Relaxed structures: InAs0.875Sb0.125/In0.25Al0.75As0.5625Sb0.4375 on In0.75Al0.25As(001)

Each layer is strained to the substrate's lattice, and an alloy is one quasirandom cell.

A superlattice of the two layers (Al17As36In31Sb12), relaxed in r2SCAN:
96
Lattice="8.4584 0 0 0 8.4584 0 0 0 36.8502" pbc="T T T"
In 4.192 4.242 0.724
In 4.241 8.425 0.729
In 8.444 0.037 0.803
In 0.049 4.173 0.803
As 2.136 8.456 2.326
As 2.144 4.213 2.36
As 6.322 8.436 2.364
Sb 6.324 4.244 2.451
In 2.155 2.096 3.921
In 2.116 6.345 3.915
In 6.309 2 4.029
In 6.346 6.452 4.077
As 0.029 2.093 5.481
As 4.203 2.09 5.576
As 0.043 6.359 5.554
As 4.19 6.358 5.56
In 0.019 0.031 7.084
In 0.007 4.193 7.064
In 4.228 4.23 7.116
In 4.212 8.449 7.14
As 2.093 0.026 8.656
As 6.367 0.021 8.651
As 2.096 4.201 8.669
As 6.369 4.202 8.661
In 6.433 6.348 10.181
In 2.035 6.365 10.16
In 2.113 2.089 10.255
In 6.347 2.105 10.273
As 0.017 2.073 11.83
As 4.213 2.054 11.831
As 0.02 6.398 11.822
Sb 4.218 6.383 11.84
In 0.098 4.24 13.295
In 4.106 4.123 13.403
In 0.003 0.007 13.482
In 4.234 0.084 13.584
As 2.07 4.217 15.023
Sb 6.364 4.21 14.953
As 2.09 0.021 15.115
As 6.375 0.038 15.119
In 2.115 6.312 16.627
In 6.334 6.365 16.649
In 6.389 2.117 16.723
In 2.076 2.158 16.656
As 4.221 2.247 18.202
As 8.444 6.245 18.203
As 4.234 6.253 18.212
As 0.016 2.214 18.3
In 4.295 0.034 19.61
Al 4.244 4.241 19.668
Al 8.443 4.264 19.684
In 8.382 8.426 19.678
As 2.116 4.318 21.03
As 6.342 4.225 21.074
As 6.312 0.02 21.28
Sb 2.137 8.381 21.295
Al 6.275 6.299 22.493
Al 6.342 2.171 22.555
In 2.087 2.281 22.718
Al 2.205 6.165 22.662
As 4.375 2.234 24.033
As 4.3 6.204 23.976
As 8.284 2.148 24.115
Sb 8.408 6.321 24.094
In 4.317 8.442 25.44
Al 4.372 4.226 25.456
Al 8.324 0.122 25.557
Al 8.308 4.121 25.574
Sb 2.146 4.189 26.935
As 6.303 4.205 26.983
As 6.39 0.038 27.093
Sb 2.05 0.054 27.075
Al 6.355 6.302 28.316
Al 6.265 2.179 28.443
Al 2.097 6.303 28.518
Al 2.24 2.176 28.646
Sb 8.417 2.237 30.019
As 4.316 2.256 29.979
Sb 4.301 6.246 29.958
Sb 8.38 6.208 29.998
In 4.379 0.109 31.478
Al 4.286 4.143 31.591
In 8.286 8.443 31.611
Al 8.416 4.229 31.744
As 2.167 4.258 32.964
As 6.3 4.184 33.115
Sb 2.15 8.383 33.073
As 6.282 0.029 33.286
Al 2.258 6.199 34.492
Al 6.226 6.299 34.49
Al 6.327 2.142 34.615
In 2.108 2.192 34.627
Sb 0.019 6.313 35.909
As 8.348 2.125 36.049
As 4.233 6.308 35.951
As 4.321 2.122 36.055
